Relaxed structures from a DFT study of an adlayer of EtCp on Ru(0001)

They can include metastable forms and reference structures, such as a clean host or a free molecule. Learned potentials proposed many of the starting structures, and made any amorphous part.

A slab (C49H63Ru100), relaxed in rev-vdW-DF2 with the first 50 atoms held:
212
Lattice="13.5531 0 0 -6.7765 11.7373 0 0 0 27.5" pbc="T T F"
Ru 0 1.565 6
Ru 2.711 1.565 6
Ru 5.421 1.565 6
Ru 8.132 1.565 6
Ru 10.842 1.565 6
Ru -1.355 3.912 6
Ru 1.355 3.912 6
Ru 4.066 3.912 6
Ru 6.777 3.912 6
Ru 9.487 3.912 6
Ru -2.711 6.26 6
Ru 0 6.26 6
Ru 2.711 6.26 6
Ru 5.421 6.26 6
Ru 8.132 6.26 6
Ru -4.066 8.607 6
Ru -1.355 8.607 6
Ru 1.355 8.607 6
Ru 4.066 8.607 6
Ru 6.776 8.607 6
Ru -5.421 10.955 6
Ru -2.711 10.955 6
Ru 0 10.955 6
Ru 2.711 10.955 6
Ru 5.421 10.955 6
Ru 1.355 0.782 8.138
Ru 4.066 0.782 8.138
Ru 6.777 0.782 8.138
Ru 9.487 0.782 8.138
Ru 12.198 0.782 8.138
Ru 0 3.13 8.138
Ru 2.711 3.13 8.138
Ru 5.421 3.13 8.138
Ru 8.132 3.13 8.138
Ru 10.843 3.13 8.138
Ru -1.355 5.477 8.138
Ru 1.355 5.477 8.138
Ru 4.066 5.477 8.138
Ru 6.777 5.477 8.138
Ru 9.487 5.477 8.138
Ru -2.711 7.825 8.138
Ru 0 7.825 8.138
Ru 2.711 7.825 8.138
Ru 5.421 7.825 8.138
Ru 8.132 7.825 8.138
Ru -4.066 10.172 8.138
Ru -1.355 10.172 8.138
Ru 1.355 10.172 8.138
Ru 4.066 10.172 8.138
Ru 6.777 10.172 8.138
Ru -1.36 8.603 10.245
Ru -0.019 1.561 10.272
Ru 2.717 1.573 10.263
Ru 5.412 1.564 10.262
Ru 8.132 1.57 10.28
Ru 10.855 1.56 10.275
Ru -1.348 3.913 10.289
Ru 1.367 3.906 10.294
Ru 4.053 3.93 10.256
Ru 6.781 3.927 10.266
Ru 9.49 3.914 10.304
Ru 2.71 6.242 10.26
Ru 8.133 6.246 10.265
Ru -2.712 6.255 10.287
Ru 0.001 6.251 10.284
Ru 5.425 6.258 10.277
Ru -4.056 8.604 10.272
Ru 1.338 8.613 10.257
Ru 4.078 8.612 10.26
Ru 6.782 8.611 10.273
Ru -5.414 10.94 10.268
Ru 2.708 10.946 10.272
Ru -2.713 10.96 10.261
Ru 0.014 10.96 10.264
Ru 5.437 10.953 10.28
Ru 1.353 0.809 12.296
Ru 4.061 0.761 12.293
Ru 6.743 0.815 12.342
Ru 9.479 0.759 12.328
Ru 5.424 3.127 12.293
Ru 10.87 3.101 12.348
Ru -1.353 5.469 12.339
Ru 1.345 5.463 12.324
Ru 6.806 5.511 12.312
Ru -2.681 7.809 12.319
Ru 2.709 7.8 12.267
Ru 8.129 7.82 12.322
Ru -1.336 10.176 12.315
Ru 4.065 10.176 12.306
Ru 12.155 0.73 12.422
Ru 2.737 3.13 12.389
Ru 0.053 3.172 12.404
Ru 8.086 3.154 12.369
Ru 4.104 5.485 12.409
Ru 9.521 5.489 12.394
Ru 0.016 7.792 12.387
Ru 5.423 7.851 12.361
Ru 1.389 10.137 12.398
Ru -4.017 10.166 12.39
Ru 6.826 10.213 12.373
C 1.399 2.15 14.098
H 5.259 3.386 14.126
C 3.846 7.085 14.114
C 8.231 9.212 14.134
H 1.244 0.997 14.164
C 10.896 1.577 14.17
H 2.787 7.465 14.165
H 8.045 8.086 14.233
C 6.23 2.742 14.261
H 10.994 2.711 14.29
H 9.488 4.402 14.36
C -0.891 8.495 14.402
C -0.953 9.955 14.411
C 9.592 0.998 14.504
C 4.892 8.003 14.543
C 0.485 8.056 14.504
C 1.306 9.293 14.486
C 0.429 10.416 14.45
H 8.721 1.638 14.589
H 3.554 1.847 14.629
C 9.879 5.404 14.629
C -4.051 9.697 14.649
C 7.207 10.113 14.635
C 2.697 2.523 14.673
H 7.46 4.55 14.705
H 4.62 9.057 14.678
C 11.88 0.715 14.815
C 4.089 5.808 14.754
H 1.52 6.14 14.796
H -1.7 7.846 14.754
H -3.24 8.994 14.819
H 6.172 9.834 14.752
H 0.689 11.408 14.792
H 5.3 0.805 14.896
H -0.66 2.773 14.857
C 0.409 2.928 14.851
C 7.329 3.481 14.858
H -1.512 4.809 14.933
H 3.318 5.057 14.914
H 2.3 9.351 14.928
H -1.736 10.485 14.945
H 12.908 0.983 15.003
C 6.06 1.562 15.067
C -2.351 5.442 15.232
H 7.979 6.383 15.328
C 0.855 6.845 15.332
H -0.062 6.274 15.493
C 9.052 6.256 15.454
C 5.674 7.292 15.522
C -5.694 11.008 15.549
C 3.046 11.713 15.479
C -4.34 10.747 15.604
C 5.19 6 15.67
C 4.397 11.548 15.701
C 2.438 3.301 15.835
C 7.745 2.793 16.029
C 1.066 3.535 15.956
C 6.959 1.621 16.138
H 6.468 7.737 16.124
H 2.263 11.238 16.063
H 4.03 0.346 16.182
H -6.199 11.726 16.189
C -2.402 6.298 16.326
H 9.81 2.956 16.52
H 5.365 4.037 16.547
C -3.737 6.807 16.471
H 2.482 7.697 16.524
H 3.181 3.559 16.589
H 5.614 9.978 16.608
C -3.391 11.306 16.623
C 1.492 7.24 16.668
C 5.555 5.09 16.807
H 7.048 0.872 16.926
H -2.703 10.502 16.942
C 4.961 10.815 16.895
C 8.83 3.21 16.973
H -0.184 4.959 17.005
H 6.634 5.168 17.015
H -1.58 6.538 17
H -1.418 2.775 17.061
H 8.843 4.31 17.055
H -4.633 8.643 17.12
C 0.373 4.031 17.193
H 0.857 7.968 17.202
H 1.631 6.365 17.316
H 3.24 9.556 17.385
H 5.621 11.515 17.439
H 2.101 1.054 17.572
C -4.24 7.71 17.565
C 2.702 0.176 17.85
C -0.61 3.003 17.774
H 3.696 5.382 17.931
C 3.904 10.289 17.866
H -0.098 2.06 18.02
H 1.137 4.271 17.951
C 4.782 5.452 18.087
H 8.443 7.233 18.055
H -2.324 8.559 18.184
H 8.849 1.482 18.313
H 3.278 11.102 18.263
H -4.737 11.183 18.34
C 8.747 2.576 18.36
H 5.004 6.484 18.398
H 3.452 0.507 18.583
C -3.198 8.057 18.628
H -1.078 3.391 18.692
H 4.388 9.787 18.716
H 7.786 2.804 18.847
H 5.056 4.775 18.911
H 9.554 2.955 19.005
H -2.834 7.153 19.141
H -3.619 8.73 19.388

A slab (C49H63Ru100), relaxed in rev-vdW-DF2 with the first 50 atoms held:
212
Lattice="13.5531 0 0 -6.7765 11.7373 0 0 0 27.5" pbc="T T F"
Ru 0 1.565 6
Ru 2.711 1.565 6
Ru 5.421 1.565 6
Ru 8.132 1.565 6
Ru 10.842 1.565 6
Ru -1.355 3.912 6
Ru 1.355 3.912 6
Ru 4.066 3.912 6
Ru 6.777 3.912 6
Ru 9.487 3.912 6
Ru -2.711 6.26 6
Ru 0 6.26 6
Ru 2.711 6.26 6
Ru 5.421 6.26 6
Ru 8.132 6.26 6
Ru -4.066 8.607 6
Ru -1.355 8.607 6
Ru 1.355 8.607 6
Ru 4.066 8.607 6
Ru 6.776 8.607 6
Ru -5.421 10.955 6
Ru -2.711 10.955 6
Ru 0 10.955 6
Ru 2.711 10.955 6
Ru 5.421 10.955 6
Ru 1.355 0.782 8.138
Ru 4.066 0.782 8.138
Ru 6.777 0.782 8.138
Ru 9.487 0.782 8.138
Ru 12.198 0.782 8.138
Ru 0 3.13 8.138
Ru 2.711 3.13 8.138
Ru 5.421 3.13 8.138
Ru 8.132 3.13 8.138
Ru 10.843 3.13 8.138
Ru -1.355 5.477 8.138
Ru 1.355 5.477 8.138
Ru 4.066 5.477 8.138
Ru 6.777 5.477 8.138
Ru 9.487 5.477 8.138
Ru -2.711 7.825 8.138
Ru 0 7.825 8.138
Ru 2.711 7.825 8.138
Ru 5.421 7.825 8.138
Ru 8.132 7.825 8.138
Ru -4.066 10.172 8.138
Ru -1.355 10.172 8.138
Ru 1.355 10.172 8.138
Ru 4.066 10.172 8.138
Ru 6.777 10.172 8.138
Ru 5.437 10.947 10.247
Ru 5.424 1.544 10.268
Ru 0.007 1.565 10.279
Ru 2.706 1.564 10.271
Ru 8.121 1.568 10.293
Ru 10.848 1.558 10.259
Ru -1.348 3.916 10.276
Ru 1.354 3.923 10.264
Ru 4.05 3.923 10.257
Ru 6.791 3.929 10.274
Ru 9.475 3.914 10.277
Ru -2.701 6.238 10.273
Ru 5.424 6.248 10.265
Ru -0.004 6.263 10.276
Ru 2.719 6.253 10.273
Ru 8.136 6.256 10.287
Ru -4.064 8.604 10.258
Ru -1.345 8.608 10.269
Ru 1.349 8.607 10.278
Ru 4.071 8.609 10.265
Ru 6.79 8.611 10.261
Ru -2.711 10.94 10.281
Ru -5.416 10.972 10.287
Ru 0.002 10.95 10.295
Ru 2.704 10.951 10.265
Ru 4.044 0.76 12.327
Ru 12.213 0.774 12.348
Ru 0.027 3.131 12.311
Ru 5.434 3.125 12.273
Ru 10.84 3.146 12.299
Ru 1.352 5.455 12.316
Ru 6.795 5.493 12.345
Ru -2.691 7.837 12.303
Ru 2.723 7.833 12.315
Ru 5.477 7.808 12.309
Ru 8.134 7.812 12.298
Ru 1.361 10.149 12.339
Ru 4.08 10.178 12.329
Ru 6.794 10.172 12.319
Ru 1.345 0.831 12.415
Ru 6.765 0.777 12.393
Ru 9.5 0.782 12.353
Ru 8.121 3.13 12.395
Ru 2.707 3.157 12.361
Ru -1.321 5.46 12.384
Ru 4.076 5.457 12.383
Ru 9.508 5.512 12.405
Ru 0.07 7.816 12.363
Ru -4.092 10.109 12.375
Ru -1.383 10.187 12.373
C 2.83 1.505 14.14
C 6.468 2.366 14.101
H 5.473 2.953 14.119
C 4.077 7.093 14.136
H 3.734 0.804 14.239
H 10.671 3.437 14.222
C 10.835 4.552 14.169
H -2.685 7.862 14.176
C -2.948 8.999 14.158
H -0.509 7.702 14.309
H 3.171 7.735 14.306
C 10.322 1.06 14.373
C 2.89 11.529 14.362
C 11.76 0.829 14.496
C 5.401 7.609 14.464
C 0.583 7.837 14.544
C 3.908 10.486 14.476
C 2.954 2.896 14.553
C 4.028 5.726 14.624
H 8.451 8.543 14.568
C -4.296 9.291 14.638
H 5.598 0.386 14.747
C 1.604 1.012 14.741
C 7.577 3.117 14.69
H 3.915 3.367 14.703
H -0.559 4.351 14.732
C -1.429 5.013 14.688
H 5.556 8.645 14.72
C 5.168 11.154 14.69
H 1.883 11.412 14.735
C 6.437 1.075 14.757
H 9.83 1.943 14.755
H 7.451 4.195 14.773
C 9.818 5.388 14.806
H 0.69 10.073 14.782
H 12.439 1.58 14.883
H 8.771 5.139 14.895
H 3.076 5.287 14.897
C -2.051 9.819 14.949
H -5.31 11.687 14.856
H 3.673 9.549 14.975
C 1.023 9.094 15.124
H -0.988 9.652 15.051
H 6.838 9.805 15.124
C 6.077 6.574 15.221
H 0.969 5.747 15.264
C 5.225 5.494 15.412
C 1.154 6.811 15.387
C 1.902 3.151 15.497
C 6.214 10.573 15.605
C 1.129 2.023 15.682
C -1.713 5.982 15.699
H 7.034 6.726 15.72
C 7.407 1.115 15.801
C 8.08 2.332 15.797
C -3.083 6.206 15.777
C -4.155 10.149 15.764
C -2.814 10.503 15.931
H 6.893 11.374 15.882
H 1.821 4.059 16.09
H 5.706 3.49 16.152
C 1.814 8.827 16.228
H 9.933 3.278 16.372
H -0.976 6.439 16.355
C 1.887 7.402 16.405
H 7.56 0.316 16.526
C 5.324 4.461 16.505
H -4.943 10.401 16.468
H 4.524 0.684 16.73
H -0.756 1.469 16.668
H 8.737 7.096 16.681
H 4.96 9.154 16.745
C 9.072 2.773 16.842
H -3.344 8.046 16.845
C 0.254 1.835 16.905
H 4.3 4.253 16.858
C -3.733 7.016 16.861
H 2.282 9.568 16.879
C 5.609 10.025 16.909
C -2.278 11.359 17.043
H 10.048 0.849 17.164
H -0.361 3.909 17.232
H -1.226 11.081 17.227
H 7.21 5.143 17.38
H 2.611 5.636 17.367
H 5.013 10.803 17.414
H 0.709 1.027 17.511
H 8.604 3.558 17.462
C 2.575 6.722 17.549
H 3.627 7.059 17.609
H 6.418 9.719 17.592
C 6.178 4.921 17.688
C 9.574 1.652 17.752
C 0.11 3.08 17.783
H 5.766 5.836 18.141
H 1.083 3.429 18.161
H -4.103 11.622 18.22
H 8.755 1.204 18.335
H 9.68 5.397 18.334
C -3.487 6.425 18.258
C -3.074 11.253 18.346
H 10.319 2.038 18.464
H 6.222 4.139 18.462
H -2.41 6.393 18.484
H -0.524 2.855 18.652
H -3.13 10.21 18.695
H 0.847 6.613 18.874
C 1.883 6.983 18.895
H -3.978 7.035 19.032
H 4.172 0.118 19.137
H 1.847 8.06 19.118
H 2.412 6.482 19.719
